Relaxed structures: Fm-3m RbBr(110) on R-3m RbTmO2(10-14)

3 cells of RbBr(110) on 4 of RbTmO2(10-14), with [001] along [1-210]; the film is strained by +4.0% and −0.7% in the plane and −2.6% along its normal. The learned potential PET-MAD placed the film on the substrate, for up to three pairs of terminations. DFT then relaxed up to 6 Å on each side of the interface, with the rest of the substrate held and the rest of the film rigid, and the same atoms of each slab alone.

The interface (24 Br, 64 O, 56 Rb and 32 Tm atoms), relaxed in r2SCAN+rVV10:
176
Lattice="6.8065 0 0 0 15.1234 0 0 0 51.2" pbc="T T F"
Rb 1.709 4.292 6.637
Rb 5.112 4.292 6.637
Rb 1.709 11.854 6.637
Rb 5.112 11.854 6.637
O 3.4 6.624 6.951
O 6.804 6.624 6.951
O 3.4 14.185 6.951
O 6.804 14.185 6.951
Tm 1.7 0.461 7.227
Tm 5.104 0.461 7.227
Tm 1.7 8.023 7.227
Tm 5.104 8.023 7.227
O 3.402 2.032 7.335
O 6.805 2.032 7.335
O 3.402 9.594 7.335
O 6.805 9.594 7.335
O 1.701 0.632 9.411
O 5.104 0.632 9.411
O 1.701 8.194 9.411
O 5.104 8.194 9.411
Tm 0 2.183 9.619
Tm 3.403 2.183 9.619
Rb 0.003 5.848 9.62
Rb 3.406 5.848 9.62
Tm 0 9.745 9.619
Tm 3.403 9.745 9.619
Rb 0.003 13.409 9.62
Rb 3.406 13.409 9.62
O 1.701 3.636 9.907
O 5.104 3.636 9.907
O 1.701 11.197 9.907
O 5.104 11.197 9.907
O 0 2.214 11.973
O 3.403 2.214 11.973
O 0 9.775 11.973
O 3.403 9.775 11.973
Tm 1.702 3.684 12.229
Tm 5.105 3.684 12.229
Rb 1.702 7.465 12.229
Rb 5.105 7.465 12.229
Tm 1.702 11.246 12.229
Tm 5.105 11.246 12.229
Rb 1.702 15.027 12.229
Rb 5.105 15.027 12.229
O 0 5.154 12.484
O 3.403 5.154 12.484
O 0 12.716 12.484
O 3.403 12.716 12.484
O 1.702 3.745 14.491
O 5.105 3.745 14.491
O 1.702 11.307 14.491
O 5.105 11.307 14.491
Rb 0 1.435 14.747
Rb 3.403 1.435 14.747
Tm 0 5.216 14.747
Tm 3.403 5.216 14.747
Rb 0 8.997 14.747
Rb 3.403 8.997 14.747
Tm 0 12.777 14.747
Tm 3.403 12.777 14.747
O 1.702 6.686 15.002
O 5.105 6.686 15.002
O 1.702 14.248 15.002
O 5.105 14.248 15.002
O 0 5.277 17.009
O 3.403 5.277 17.009
O 0 12.839 17.009
O 3.403 12.839 17.009
Rb 1.702 2.967 17.265
Rb 5.105 2.967 17.265
Tm 1.702 6.747 17.265
Tm 5.105 6.747 17.265
Rb 1.702 10.528 17.265
Rb 5.105 10.528 17.265
Tm 1.702 14.309 17.265
Tm 5.105 14.309 17.265
O 0 0.656 17.52
O 3.403 0.656 17.52
O 0 8.218 17.52
O 3.403 8.218 17.52
O 1.702 6.809 19.527
O 5.105 6.809 19.527
O 1.702 14.371 19.527
O 5.105 14.371 19.527
Tm 0 0.717 19.783
Tm 3.403 0.717 19.783
Rb 0 4.498 19.783
Rb 3.403 4.498 19.783
Tm 0 8.279 19.783
Tm 3.403 8.279 19.783
Rb 0 12.06 19.783
Rb 3.403 12.06 19.783
O 1.702 2.188 20.038
O 5.105 2.188 20.038
O 1.702 9.749 20.038
O 5.105 9.749 20.038
O 0.005 0.787 22.053
O 3.399 0.788 22.053
O 0.004 8.351 22.053
O 3.4 8.351 22.053
Rb 1.702 6.087 22.235
Tm 1.702 2.22 22.294
Tm 5.106 2.216 22.323
Tm 1.702 9.776 22.305
Tm 5.105 9.765 22.327
Rb 1.702 13.658 22.279
Rb 5.106 6.115 22.407
Rb 5.105 13.693 22.425
O 3.426 3.727 22.534
O 6.785 3.726 22.536
O 3.436 11.287 22.55
O 6.774 11.287 22.55
O 1.703 2.365 24.516
O 1.702 9.929 24.517
O 5.105 2.349 24.572
O 5.105 9.879 24.621
Tm 0.039 3.872 24.667
Tm 3.365 3.872 24.663
O 1.703 5.276 24.739
Tm 0.028 11.421 24.672
Tm 3.375 11.421 24.672
O 1.702 12.789 24.813
Rb 0.066 0.148 25.209
Rb 3.339 0.148 25.21
O 5.105 5.168 25.176
Rb 0.062 7.608 25.194
Rb 3.341 7.608 25.195
O 5.105 12.734 25.221
Br 1.679 3.875 27.88
Rb 5.086 4.158 27.968
Br 1.705 9.096 28.02
Rb 5.108 9.369 27.969
Rb 5.105 13.753 27.966
Br 1.702 14.163 28.158
Br 5.096 1.48 30.206
Rb 1.694 6.5 30.239
Br 5.098 6.7 30.188
Rb 1.693 1.537 30.329
Rb 1.702 11.611 30.372
Br 5.106 11.559 30.418
Br 1.697 4.038 32.678
Rb 5.1 4.038 32.678
Br 1.697 9.079 32.678
Rb 5.1 9.079 32.678
Br 1.697 14.12 32.678
Rb 5.1 14.12 32.678
Rb 1.697 1.517 35.038
Br 5.1 1.517 35.038
Rb 1.697 6.558 35.038
Br 5.1 6.558 35.038
Rb 1.697 11.599 35.038
Br 5.1 11.599 35.038
Br 1.697 4.038 37.398
Rb 5.1 4.038 37.398
Br 1.697 9.079 37.398
Rb 5.1 9.079 37.398
Br 1.697 14.12 37.398
Rb 5.1 14.12 37.398
Rb 1.697 1.517 39.758
Br 5.1 1.517 39.758
Rb 1.697 6.558 39.758
Br 5.1 6.558 39.758
Rb 1.697 11.599 39.758
Br 5.1 11.599 39.758
Br 1.704 4.038 42.172
Rb 5.108 4.04 42.163
Br 1.704 9.079 42.172
Rb 5.108 9.081 42.163
Br 1.704 14.12 42.172
Rb 5.108 14.122 42.163
Rb 1.697 1.514 44.404
Br 5.101 1.525 44.417
Rb 1.697 6.555 44.404
Br 5.101 6.567 44.417
Rb 1.697 11.596 44.404
Br 5.101 11.608 44.417

The strained slab of Fm-3m RbBr(110) alone (24 Br and 24 Rb atoms), relaxed in r2SCAN+rVV10:
48
Lattice="6.8065 0 0 0 15.1234 0 0 0 30.24" pbc="T T F"
Br 1.701 4.062 6.922
Br 1.714 9.1 6.909
Br 1.71 14.137 6.907
Rb 5.109 4.054 6.959
Rb 5.113 9.093 6.951
Rb 5.111 14.136 6.963
Rb 1.712 1.526 9.169
Br 5.112 1.527 9.194
Rb 1.705 6.581 9.18
Br 5.104 6.574 9.191
Rb 1.71 11.613 9.163
Br 5.124 11.607 9.184
Br 1.701 4.043 11.594
Rb 5.104 4.043 11.594
Br 1.701 9.084 11.594
Rb 5.104 9.084 11.594
Br 1.701 14.125 11.594
Rb 5.104 14.125 11.594
Rb 1.701 1.522 13.955
Br 5.104 1.522 13.955
Rb 1.701 6.564 13.955
Br 5.104 6.564 13.955
Rb 1.701 11.605 13.955
Br 5.104 11.605 13.955
Br 1.701 4.043 16.315
Rb 5.104 4.043 16.315
Br 1.701 9.084 16.315
Rb 5.104 9.084 16.315
Br 1.701 14.125 16.315
Rb 5.104 14.125 16.315
Rb 1.701 1.522 18.675
Br 5.104 1.522 18.675
Rb 1.701 6.564 18.675
Br 5.104 6.564 18.675
Rb 1.701 11.605 18.675
Br 5.104 11.605 18.675
Br 1.708 4.043 21.089
Rb 5.112 4.045 21.08
Br 1.708 9.084 21.089
Rb 5.112 9.086 21.08
Br 1.708 14.126 21.089
Rb 5.112 14.127 21.08
Rb 1.701 1.519 23.321
Br 5.105 1.531 23.333
Rb 1.701 6.56 23.321
Br 5.105 6.572 23.333
Rb 1.701 11.601 23.321
Br 5.105 11.613 23.333
